Relaxed surfaces of Cr3B4SiBe (Imm2)

Miller indices refer to the conventional cell with roughly a = 2.9 Å, b = 2.9 Å, c = 17.5 Å. A slab's termination, or an adsorbate's site, needn't be the most stable one. Unless it was free, the lattice is the bulk crystal's, which may come from another functional.

A (112) slab (48 B, 12 Be, 36 Cr and 12 Si atoms), relaxed in r2SCAN with the first 36 atoms held:
108
Lattice="8.3305 0 0 4.182 8.9514 0 0 0 25.609" pbc="T T F"
B 4.166 1.733 11.191
B 8.331 1.733 11.191
Cr 2.083 2.335 11.335
Cr 6.248 2.335 11.335
Be 4.165 3.61 11.639
Be 8.331 3.61 11.639
B 5.215 7.87 11.588
B 9.38 7.87 11.588
Cr 7.298 8.713 11.79
Cr 11.464 8.713 11.79
Si 6.248 4.696 11.899
Si 10.413 4.696 11.899
B 1.033 0.591 11.988
B 5.198 0.591 11.988
Cr 4.165 6.067 12.227
Cr 8.33 6.067 12.227
B 6.248 6.759 12.393
B 10.413 6.759 12.393
B 2.066 1.249 13.216
B 6.232 1.249 13.216
Cr 4.149 1.851 13.36
Cr 8.314 1.851 13.36
B 7.281 7.385 13.613
B 11.446 7.385 13.613
Be 2.066 3.125 13.665
Be 6.231 3.125 13.665
Cr 5.199 8.228 13.816
Cr 9.364 8.228 13.816
Si 4.149 4.211 13.925
Si 8.314 4.211 13.925
B 3.099 0.107 14.014
B 7.264 0.107 14.014
Cr 6.231 5.583 14.252
Cr 10.396 5.583 14.252
B 4.149 6.274 14.418
B 8.314 6.274 14.418
B 4.193 2.755 7.165
B 8.358 2.755 7.165
Cr 2.161 3.287 7.372
Cr 6.327 3.287 7.372
Be 4.249 4.622 7.521
Be 8.414 4.622 7.521
B 5.235 8.825 7.549
B 9.401 8.825 7.549
B 1.093 1.533 7.701
B 5.258 1.533 7.701
Cr 3.196 0.749 7.835
Cr 7.361 0.749 7.835
Si 6.343 5.682 7.843
Si 10.509 5.682 7.843
B 6.352 7.717 8.124
B 10.517 7.717 8.124
Cr 4.267 7.104 8.26
Cr 8.433 7.104 8.26
B 2.077 2.187 9.147
B 6.242 2.187 9.147
Cr 4.195 2.8 9.322
Cr 8.361 2.8 9.322
B 7.295 8.347 9.537
B 11.461 8.347 9.537
Be 2.098 4.077 9.627
Be 6.263 4.077 9.627
Cr 1.043 0.248 9.782
Cr 5.208 0.248 9.782
Si 4.163 5.182 9.856
Si 8.328 5.182 9.856
B 3.128 1.073 9.964
B 7.293 1.073 9.964
Cr 6.267 6.573 10.213
Cr 10.432 6.573 10.213
B 4.189 7.253 10.359
B 8.354 7.253 10.359
B 4.123 0.76 15.254
B 8.288 0.76 15.254
Cr 2.046 1.348 15.387
Cr 6.211 1.348 15.387
B 5.186 6.901 15.638
B 9.351 6.901 15.638
Be 4.131 2.633 15.719
Be 8.296 2.633 15.719
Cr 7.265 7.728 15.816
Cr 11.43 7.728 15.816
Si 2.039 3.735 15.937
Si 6.204 3.735 15.937
B 5.19 8.581 16.064
B 9.355 8.581 16.064
Cr 4.121 5.133 16.247
Cr 8.287 5.133 16.247
B 6.245 5.818 16.464
B 10.41 5.818 16.464
Cr 4.046 0.835 17.352
Cr 8.211 0.835 17.352
B 1.963 0.272 17.453
B 6.128 0.272 17.453
Be 1.971 2.193 17.754
Be 6.136 2.193 17.754
Cr 5.113 7.198 17.765
Cr 9.278 7.198 17.765
B 3.057 6.426 17.932
B 7.223 6.426 17.932
Si 4.078 3.249 18.061
Si 8.243 3.249 18.061
B 7.252 8.096 18.053
B 11.417 8.096 18.053
Cr 6.159 4.651 18.198
Cr 10.325 4.651 18.198
B 4.137 5.229 18.474
B 8.303 5.229 18.474

A (001) slab (32 B, 8 Be, 24 Cr and 8 Si atoms, net moment 4.5 μB), relaxed in r2SCAN with the first 36 atoms held:
72
Lattice="5.9139 0 0 2.957 5.8671 0 0 0 31.6916" pbc="T T F"
B 2.957 1.467 11.875
B 5.914 1.467 11.875
B 2.957 4.4 11.875
B 5.914 4.4 11.875
B 0 0 12.8
B 2.957 0 12.8
B 2.957 2.933 12.8
B 5.914 2.933 12.8
Cr 1.478 1.467 13.419
Cr 4.435 1.467 13.419
Cr 4.435 4.4 13.419
Cr 7.392 4.4 13.419
Be 0 0 14.729
Be 2.957 0 14.729
Be 2.957 2.934 14.729
Be 5.914 2.934 14.729
Si 1.478 1.467 15.846
Si 4.435 1.467 15.846
Si 4.435 4.4 15.846
Si 7.392 4.4 15.846
Cr 0 0.001 17.256
Cr 2.957 0.001 17.256
Cr 2.957 2.934 17.256
Cr 5.914 2.934 17.256
B 1.478 1.467 17.967
B 4.435 1.467 17.967
B 4.435 4.4 17.967
B 7.392 4.4 17.967
B 1.478 0 18.86
B 4.435 0 18.86
B 1.478 2.933 18.86
B 4.435 2.933 18.86
Cr 2.957 1.465 19.727
Cr 5.914 1.465 19.727
Cr 2.957 4.399 19.727
Cr 5.914 4.399 19.727
Si 5.914 0.11 7.2
Si 2.957 2.848 7.187
Cr 1.474 1.476 8.606
Cr 4.44 1.476 8.606
Cr 4.396 4.406 8.56
Cr 7.432 4.406 8.56
B 2.957 0.008 9.213
B 5.914 2.925 9.202
B 5.914 0.006 9.279
B 2.957 2.933 9.265
B 5.914 4.406 10.127
B 2.957 1.455 10.156
B 5.914 1.483 10.154
B 2.957 4.408 10.174
Cr 4.445 2.925 11.022
Cr 7.383 2.925 11.022
Cr 4.443 5.861 11.032
Cr 7.385 5.861 11.032
B 1.492 0 20.574
B 4.422 0 20.574
B 4.439 2.947 20.6
B 7.389 2.947 20.6
B 1.49 1.475 21.517
B 4.424 1.475 21.517
B 4.444 4.403 21.563
B 7.384 4.403 21.563
Cr 5.914 0.028 22.035
Cr 2.957 0.02 22.131
Cr 5.914 2.911 22.127
Cr 2.957 2.95 22.182
Be 1.286 1.257 23.506
Be 4.628 1.257 23.506
Be 4.251 4.67 23.545
Be 7.577 4.67 23.545
Si 2.957 2.533 24.555
Si 2.957 0.112 24.711

A (110) slab (40 B, 10 Be, 30 Cr and 10 Si atoms), relaxed in r2SCAN with the first 36 atoms held:
90
Lattice="8.3305 0 0 2.0829 8.7058 0 0 0 23.6518" pbc="T T F"
B 2.066 1.782 10.264
B 6.232 1.782 10.264
Cr 4.149 2.401 10.264
Cr 8.314 2.401 10.264
Be 2.066 3.712 10.264
Be 6.231 3.712 10.264
Si 4.149 4.828 10.264
Si 8.314 4.828 10.264
Cr 2.066 6.238 10.263
Cr 6.231 6.238 10.263
B 4.149 6.95 10.264
B 8.314 6.95 10.264
Cr 1.017 0.004 11.306
Cr 5.182 0.004 11.306
B 3.099 0.857 11.305
B 7.264 0.857 11.305
B 5.182 7.843 11.305
B 9.347 7.843 11.305
B 4.132 1.783 12.347
B 8.298 1.783 12.347
Cr 2.05 2.401 12.347
Cr 6.215 2.401 12.347
Be 4.132 3.712 12.346
Be 8.297 3.712 12.346
Si 2.05 4.828 12.346
Si 6.215 4.828 12.346
Cr 4.132 6.238 12.346
Cr 8.297 6.238 12.346
B 2.05 6.95 12.346
B 6.215 6.95 12.346
Cr 3.083 0.004 13.388
Cr 7.249 0.004 13.388
B 1 0.857 13.388
B 5.165 0.857 13.388
B 3.083 7.843 13.388
B 7.248 7.843 13.388
B 3.096 0.825 7.17
B 7.262 0.825 7.17
B 5.176 7.875 7.167
B 9.341 7.875 7.167
Cr 3.139 8.691 7.322
Cr 7.304 8.691 7.322
B 4.201 1.826 7.997
B 8.366 1.826 7.997
B 2.12 6.871 7.962
B 6.285 6.871 7.962
Be 4.221 3.758 8.118
Be 8.386 3.758 8.118
Si 2.131 4.819 8.142
Si 6.296 4.819 8.142
Cr 2.128 2.351 8.243
Cr 6.293 2.351 8.243
Cr 4.214 6.306 8.255
Cr 8.379 6.306 8.255
B 0.994 0.873 9.233
B 5.159 0.873 9.233
B 3.07 7.816 9.228
B 7.235 7.816 9.228
Cr 5.175 8.703 9.284
Cr 9.341 8.703 9.284
B 2.042 1.755 14.441
B 6.208 1.755 14.441
Cr 4.101 2.385 14.397
Cr 8.267 2.385 14.397
Be 2.025 3.705 14.41
Be 6.19 3.705 14.41
Si 4.108 4.819 14.413
Si 8.273 4.819 14.413
Cr 2.034 6.265 14.381
Cr 6.199 6.265 14.381
B 4.141 6.978 14.432
B 8.307 6.978 14.432
Cr 3.006 8.69 15.435
Cr 7.171 8.69 15.435
B 3.038 0.849 15.627
B 7.203 0.849 15.627
B 5.129 7.856 15.643
B 9.294 7.856 15.643
Cr 1.953 2.424 16.424
Cr 6.118 2.424 16.424
Cr 4.053 6.237 16.39
Cr 8.218 6.237 16.39
B 4.133 1.83 16.486
B 8.298 1.83 16.486
Be 4.064 3.752 16.535
Be 8.229 3.752 16.535
Si 1.97 4.868 16.549
Si 6.135 4.868 16.549
B 2.053 6.896 16.513
B 6.219 6.896 16.513

A (114) slab (48 B, 12 Be, 36 Cr and 12 Si atoms), relaxed in r2SCAN with the first 40 atoms held:
108
Lattice="8.3305 0 0 -2.0493 9.6508 0 0 0 25.19" pbc="T T F"
Si 2.116 6.153 10.535
Si 6.281 6.153 10.535
B 1.083 9.321 10.897
B 5.248 9.321 10.897
B 2.099 2.507 11.1
B 6.265 2.507 11.1
Cr 0.033 7.425 11.144
Cr 4.198 7.425 11.144
Cr 1.05 0.453 11.272
Cr 5.216 0.453 11.272
Cr 0.017 3.065 11.367
Cr 4.182 3.065 11.367
B 2.116 8.067 11.451
B 6.281 8.067 11.451
B 3.132 1.222 11.64
B 7.298 1.222 11.64
Be 2.099 4.247 11.932
Be 6.264 4.247 11.932
Si 0.017 5.254 12.414
Si 4.182 5.254 12.414
B -1.016 8.423 12.776
B 3.149 8.423 12.776
B 0 1.608 12.979
B 4.166 1.608 12.979
Cr 2.099 6.526 13.022
Cr 6.264 6.526 13.022
Cr 2.083 2.166 13.246
Cr 6.248 2.166 13.246
Cr 1.067 9.205 13.151
Cr 5.232 9.205 13.151
B 0.017 7.168 13.33
B 4.182 7.168 13.33
B 1.033 0.323 13.518
B 5.198 0.323 13.518
Be 0 3.348 13.811
Be 4.165 3.348 13.811
Si 2.083 4.355 14.293
Si 6.248 4.355 14.293
B 1.05 7.524 14.655
B 5.215 7.524 14.655
B 3.147 1.468 7.144
B 7.312 1.468 7.144
B 2.084 4.335 7.388
B 6.249 4.335 7.388
Cr 0.098 9.286 7.453
Cr 4.263 9.286 7.453
B 0.024 0.27 7.644
B 4.19 0.27 7.644
B 3.164 3.047 7.642
B 7.329 3.047 7.642
Cr 1.1 2.236 7.666
Cr 5.265 2.236 7.666
Cr 0.064 4.808 7.709
Cr 4.23 4.808 7.709
Be 2.133 6.067 8.136
Be 6.298 6.067 8.136
Si 0.036 7.033 8.644
Si 4.201 7.033 8.644
B 1.032 0.57 9.028
B 5.198 0.57 9.028
B -0.008 3.377 9.21
B 4.157 3.377 9.21
Cr 2.115 8.374 9.281
Cr 6.28 8.374 9.281
Cr 3.126 1.357 9.422
Cr 7.291 1.357 9.422
Cr 2.115 3.944 9.518
Cr 6.28 3.944 9.518
B 0.037 8.953 9.571
B 4.202 8.953 9.571
B 1.053 2.126 9.779
B 5.219 2.126 9.779
Be 0.035 5.127 10.065
Be 4.2 5.127 10.065
B 2.045 0.697 14.869
B 6.21 0.697 14.869
Cr -0.006 5.671 14.877
Cr 4.159 5.671 14.877
Cr -1.048 8.287 14.996
Cr 3.117 8.287 14.996
Cr -0.026 1.243 15.122
Cr 4.14 1.243 15.122
B 2.108 6.283 15.242
B 6.273 6.283 15.242
B 1.046 9.07 15.416
B 5.211 9.07 15.416
Be 2.055 2.476 15.609
Be 6.22 2.476 15.609
Si -0.049 3.46 16.336
Si 4.116 3.46 16.336
Cr 2.033 4.746 16.68
Cr 6.198 4.746 16.68
B -1.093 6.573 16.796
B 3.072 6.573 16.796
Cr 0.972 7.353 16.815
Cr 5.137 7.353 16.815
Cr 1.972 0.353 16.916
Cr 6.138 0.353 16.916
B 2.015 9.379 16.869
B 6.181 9.379 16.869
B 0.035 5.348 17.06
B 4.2 5.348 17.06
B -1.031 8.185 17.264
B 3.134 8.185 17.264
Be -0.106 1.457 17.614
Be 4.059 1.457 17.614
Si 1.975 2.578 17.852
Si 6.14 2.578 17.852

A (110) slab (80 B, 20 Be, 60 Cr and 20 Si atoms), relaxed in r2SCAN:
180
Lattice="8.3305 0 0 -4.1648 17.4116 0 0 0 24.6938" pbc="T T F"
Si -0.033 13.579 7.144
Si 4.132 13.579 7.144
B -2.168 10.524 7.208
B 1.997 10.524 7.208
Be -2.095 12.457 7.164
Be 2.071 12.457 7.164
B -0.103 15.603 7.177
B 4.062 15.603 7.177
Cr 0.003 11.126 7.253
Cr 4.168 11.126 7.253
Cr -2.108 14.946 7.296
Cr 2.057 14.946 7.296
B -3.155 16.624 7.946
B 1.011 16.624 7.946
B -1.073 9.486 7.983
B 3.093 9.486 7.983
B 0.997 0.857 8.219
B 5.162 0.857 8.219
B -1.096 7.838 8.223
B 3.069 7.838 8.223
Cr 1.026 8.747 8.338
Cr 5.192 8.747 8.338
Cr -1.047 17.339 8.319
Cr 3.118 17.339 8.319
B 2.112 1.825 9.036
B 6.277 1.825 9.036
B 0.027 6.863 8.997
B 4.192 6.863 8.997
Be 2.121 3.751 9.133
Be 6.286 3.751 9.133
Si 0.027 4.814 9.162
Si 4.192 4.814 9.162
B -0.078 10.454 9.237
B 4.087 10.454 9.237
B -2.169 15.691 9.241
B 1.996 15.691 9.241
Cr 0.031 2.342 9.276
Cr 4.196 2.342 9.276
Cr 2.109 6.315 9.284
Cr 6.275 6.315 9.284
Cr -2.123 11.093 9.28
Cr 2.042 11.093 9.28
Be -0.032 12.406 9.273
Be 4.133 12.406 9.273
Si -2.107 13.529 9.272
Si 2.058 13.529 9.272
Cr -0.038 14.968 9.305
Cr 4.127 14.968 9.305
B 0.967 7.818 10.246
B 5.133 7.818 10.246
B 3.067 0.873 10.251
B 7.233 0.873 10.251
Cr -1.115 8.723 10.323
Cr 3.051 8.723 10.323
B 0.976 9.56 10.296
B 5.141 9.56 10.296
B -1.097 16.545 10.298
B 3.068 16.545 10.298
Cr -3.178 17.384 10.33
Cr 0.987 17.384 10.33
B -0.033 1.786 11.292
B 4.132 1.786 11.292
Cr 2.051 2.385 11.292
Cr 6.217 2.385 11.292
Be -0.04 3.713 11.27
Be 4.126 3.713 11.27
Si 2.039 4.828 11.269
Si 6.204 4.828 11.269
Cr -0.032 6.248 11.294
Cr 4.133 6.248 11.294
B 2.049 6.948 11.284
B 6.215 6.948 11.284
B -2.143 10.489 11.342
B 2.023 10.489 11.342
Cr -0.049 11.099 11.335
Cr 4.116 11.099 11.335
Be -2.147 12.411 11.333
Be 2.019 12.411 11.333
Si -0.069 13.535 11.326
Si 4.096 13.535 11.326
Cr -2.139 14.96 11.342
Cr 2.026 14.96 11.342
B -0.055 15.647 11.348
B 4.11 15.647 11.348
B 1.004 0.861 12.334
B 5.169 0.861 12.334
B -1.081 7.841 12.328
B 3.084 7.841 12.328
Cr 0.997 8.703 12.347
Cr 5.163 8.703 12.347
Cr -1.078 17.409 12.346
Cr 3.087 17.409 12.346
B -1.085 9.566 12.36
B 3.08 9.566 12.36
B -3.166 16.548 12.366
B 0.999 16.548 12.366
B -0.023 6.941 13.346
B 4.142 6.941 13.346
B 2.059 1.784 13.352
B 6.224 1.784 13.352
Cr -0.035 2.396 13.357
Cr 4.13 2.396 13.357
Be 2.062 3.707 13.367
Be 6.227 3.707 13.367
Si -0.013 4.83 13.366
Si 4.152 4.83 13.366
Cr 2.059 6.257 13.352
Cr 6.224 6.257 13.352
B -0.05 10.491 13.403
B 4.115 10.491 13.403
Cr -2.133 11.091 13.402
Cr 2.032 11.091 13.402
Be -0.041 12.416 13.424
Be 4.124 12.416 13.424
Si -2.116 13.532 13.426
Si 2.049 13.532 13.426
Cr -0.048 14.954 13.402
Cr 4.117 14.954 13.402
B -2.129 15.655 13.409
B 2.036 15.655 13.409
Cr 1.034 0.018 14.369
Cr 5.199 0.018 14.369
B 3.106 0.855 14.398
B 7.271 0.855 14.398
B 1.018 7.84 14.397
B 5.183 7.84 14.397
Cr -1.068 8.681 14.364
Cr 3.097 8.681 14.364
B 1.015 9.58 14.444
B 5.18 9.58 14.444
B -1.047 16.526 14.446
B 3.118 16.526 14.446
Cr 2.034 2.386 15.411
Cr 6.2 2.386 15.411
Be -0.05 3.701 15.42
Be 4.115 3.701 15.42
Si 2.029 4.822 15.431
Si 6.195 4.822 15.431
Cr -0.033 6.261 15.391
Cr 4.132 6.261 15.391
Cr -0.116 11.05 15.415
Cr 4.049 11.05 15.415
Cr -2.189 15.022 15.413
Cr 1.977 15.022 15.413
B -0.004 1.748 15.455
B 4.161 1.748 15.455
B 2.091 6.983 15.455
B 6.256 6.983 15.455
Si -0.112 13.519 15.532
Si 4.054 13.519 15.532
Be -2.2 12.455 15.563
Be 1.965 12.455 15.563
B -2.195 10.531 15.658
B 1.97 10.531 15.658
B -0.106 15.573 15.693
B 4.059 15.573 15.693
Cr 3.06 0.042 16.356
Cr 7.225 0.042 16.356
Cr 0.964 8.631 16.374
Cr 5.129 8.631 16.374
B -1.078 9.565 16.473
B 3.088 9.565 16.473
B -3.149 16.548 16.472
B 1.016 16.548 16.472
B 0.994 0.784 16.717
B 5.159 0.784 16.717
B -1.094 7.922 16.749
B 3.071 7.922 16.749
Cr -0.075 2.419 17.432
Cr 4.09 2.419 17.432
Cr 2.016 6.241 17.404
Cr 6.181 6.241 17.404
B 2.095 1.824 17.492
B 6.26 1.824 17.492
Be 2.029 3.747 17.542
Be 6.194 3.747 17.542
Si -0.072 4.871 17.549
Si 4.093 4.871 17.549
B 0.01 6.899 17.517
B 4.175 6.899 17.517
